Relaxed structures: I4/mmm Gd2BiO2(001) on F-43m ZnSe(110)

3 cells of Gd2BiO2(001) on 2 of ZnSe(110), with [010] along [1-10]; the film is strained by +2.8% and −3.1% in the plane and +0.2% along its normal. The learned potential PET-MAD placed the film on the substrate, for up to three pairs of terminations. DFT then relaxed up to 6 Å on each side of the interface, with the rest of the substrate held and the rest of the film rigid, and the same atoms of each slab alone.

The interface (6 Bi, 12 Gd, 12 O, 20 Se and 20 Zn atoms), relaxed in r2SCAN+rVV10:
70
Lattice="3.9914 0 0 0 11.2894 0 0 0 46.08" pbc="T T F"
Se 3.988 4.357 7.132
Se 3.988 10.001 7.132
Zn 1.991 3.236 7.764
Zn 1.991 8.88 7.764
Zn 0.001 5.633 9.201
Zn 0.001 11.277 9.201
Se 1.995 1.408 9.302
Se 1.995 7.052 9.302
Zn 1.997 2.833 11.3
Se 0.001 4.252 11.257
Zn 1.997 8.478 11.3
Se 0.001 9.897 11.257
Zn 0 0 13.27
Se 1.996 1.411 13.27
Zn 0 5.645 13.27
Se 1.996 7.056 13.27
Zn 1.996 2.822 15.266
Se 0 4.234 15.266
Zn 1.996 8.467 15.266
Se 0 9.878 15.266
Zn 0 0 17.262
Se 1.996 1.411 17.262
Zn 0 5.645 17.262
Se 1.996 7.056 17.262
Zn 1.996 2.822 19.257
Se 0 4.234 19.257
Zn 1.996 8.467 19.257
Se 0 9.878 19.257
Zn 3.951 5.763 21.103
Se 1.968 7.111 21.251
Zn 0.033 11.263 21.306
Se 2.011 1.408 21.381
Se 3.77 4.244 22.936
Zn 2.182 8.463 23.284
Se 0.18 9.845 23.333
Zn 1.751 2.897 23.4
Zn 0.46 5.407 24.893
Se 2.378 6.877 25.335
Zn 0.656 10.655 25.722
Se 1.101 3.042 25.869
Gd 2.79 1.22 27.736
Gd 2.759 8.799 27.744
Gd 2.758 4.913 27.75
O 0.779 4.973 28.738
O 0.77 8.739 28.738
O 0.791 1.222 28.794
O 2.776 6.853 28.828
O 2.793 3.089 28.934
O 2.771 10.642 28.918
Gd 0.791 3.087 30.035
Gd 0.777 6.857 29.977
Gd 0.778 10.635 30.017
Bi 2.779 1.217 32.178
Bi 2.779 4.98 32.178
Bi 2.779 8.743 32.178
Gd 0.778 3.1 34.37
Gd 0.778 6.864 34.37
Gd 0.778 10.627 34.37
O 2.776 3.099 35.407
O 2.776 6.862 35.407
O 2.776 10.625 35.407
O 0.78 1.218 35.511
O 0.78 4.981 35.511
O 0.78 8.744 35.511
Gd 2.774 1.217 36.56
Gd 2.774 4.98 36.56
Gd 2.774 8.743 36.56
Bi 0.781 3.096 39.027
Bi 0.781 6.86 39.027
Bi 0.781 10.623 39.027

The strained slab of I4/mmm Gd2BiO2(001) alone (6 Bi, 12 Gd and 12 O atoms), relaxed in r2SCAN+rVV10:
30
Lattice="3.9914 0 0 0 11.2894 0 0 0 25.6" pbc="T T F"
Gd 2.842 1.231 7.194
Gd 2.842 4.994 7.194
Gd 2.842 8.757 7.194
O 0.847 1.23 8.127
O 0.847 4.994 8.127
O 0.847 8.757 8.127
O 2.842 3.112 8.263
O 2.842 6.875 8.263
O 2.842 10.638 8.263
Gd 0.847 3.112 9.46
Gd 0.847 6.875 9.46
Gd 0.847 10.638 9.46
Bi 2.842 1.23 11.488
Bi 2.842 4.993 11.488
Bi 2.842 8.756 11.488
Gd 0.841 3.113 13.681
Gd 0.841 6.876 13.681
Gd 0.841 10.639 13.681
O 2.839 3.112 14.717
O 2.839 6.875 14.717
O 2.839 10.638 14.717
O 0.843 1.23 14.821
O 0.843 4.994 14.821
O 0.843 8.757 14.821
Gd 2.837 1.23 15.87
Gd 2.837 4.993 15.87
Gd 2.837 8.756 15.87
Bi 0.844 3.109 18.337
Bi 0.844 6.873 18.337
Bi 0.844 10.636 18.337

The interface (6 Bi, 12 Gd, 12 O, 20 Se and 20 Zn atoms), relaxed in r2SCAN+rVV10:
70
Lattice="3.9914 0 0 0 11.2894 0 0 0 44.8" pbc="T T F"
Se 3.988 4.357 6.694
Se 3.988 10.001 6.694
Zn 1.991 3.236 7.326
Zn 1.991 8.88 7.326
Zn 0.001 5.633 8.762
Zn 0.001 11.277 8.762
Se 1.995 1.408 8.864
Se 1.995 7.052 8.864
Se 0.001 4.252 10.818
Se 0.001 9.897 10.818
Zn 1.997 2.833 10.862
Zn 1.997 8.478 10.862
Zn 0 0 12.832
Se 1.996 1.411 12.832
Zn 0 5.645 12.832
Se 1.996 7.056 12.832
Zn 1.996 2.822 14.827
Se 0 4.234 14.827
Zn 1.996 8.467 14.827
Se 0 9.878 14.827
Zn 0 0 16.823
Se 1.996 1.411 16.823
Zn 0 5.645 16.823
Se 1.996 7.056 16.823
Zn 1.996 2.822 18.819
Se 0 4.234 18.819
Zn 1.996 8.467 18.819
Se 0 9.878 18.819
Se 2.015 1.369 20.781
Zn 3.98 5.697 20.783
Se 1.986 7.1 20.845
Zn 0.019 11.252 20.833
Zn 1.999 2.814 22.741
Se 0.014 4.23 22.709
Zn 2.027 8.47 22.888
Se 0.017 9.872 22.88
Zn 3.856 0.317 24.588
Se 1.859 1.643 24.806
Zn 0.028 5.351 24.85
Se 2.066 6.891 24.819
Bi 3.774 3.929 27.179
Bi 3.333 7.755 27.2
Bi 3.563 10.813 27.23
Gd 1.626 1.898 29.408
Gd 1.63 5.67 29.523
Gd 1.617 9.447 29.634
O 3.623 1.908 30.489
O 3.62 5.676 30.602
O 1.62 0.084 30.716
O 1.631 3.756 30.654
O 1.608 7.536 30.746
O 3.607 9.431 30.686
Gd 3.625 3.764 31.729
Gd 3.615 0.08 31.785
Gd 3.609 7.529 31.842
Bi 1.62 1.911 33.969
Bi 1.62 5.674 33.969
Bi 1.62 9.437 33.969
Gd 3.616 0.031 36.01
Gd 3.616 3.794 36.01
Gd 3.616 7.557 36.01
O 1.622 0.031 37.175
O 1.622 3.794 37.175
O 1.622 7.557 37.175
O 3.618 1.914 37.301
O 3.618 5.677 37.301
O 3.618 9.44 37.301
Gd 1.621 1.914 38.191
Gd 1.621 5.677 38.191
Gd 1.621 9.44 38.191

The strained slab of I4/mmm Gd2BiO2(001) alone (6 Bi, 12 Gd and 12 O atoms), relaxed in r2SCAN+rVV10:
30
Lattice="3.9914 0 0 0 11.2894 0 0 0 25.6" pbc="T T F"
Bi 3.634 3.85 7.192
Bi 3.632 7.558 7.159
Bi 3.632 11.279 7.193
Gd 1.636 1.919 9.638
Gd 1.636 5.68 9.644
Gd 1.636 9.446 9.642
O 3.632 1.919 10.728
O 3.632 5.684 10.738
O 3.632 9.443 10.736
O 1.636 0.04 10.839
O 1.636 3.796 10.841
O 1.636 7.564 10.836
Gd 3.632 0.037 11.901
Gd 3.632 3.799 11.903
Gd 3.632 7.564 11.907
Bi 1.636 1.919 14.108
Bi 1.636 5.682 14.108
Bi 1.636 9.445 14.108
Gd 3.632 0.038 16.149
Gd 3.632 3.801 16.149
Gd 3.632 7.564 16.149
O 1.638 0.038 17.314
O 1.638 3.801 17.314
O 1.638 7.565 17.314
O 3.634 1.922 17.441
O 3.634 5.685 17.441
O 3.634 9.448 17.441
Gd 1.638 1.922 18.331
Gd 1.638 5.685 18.331
Gd 1.638 9.448 18.331
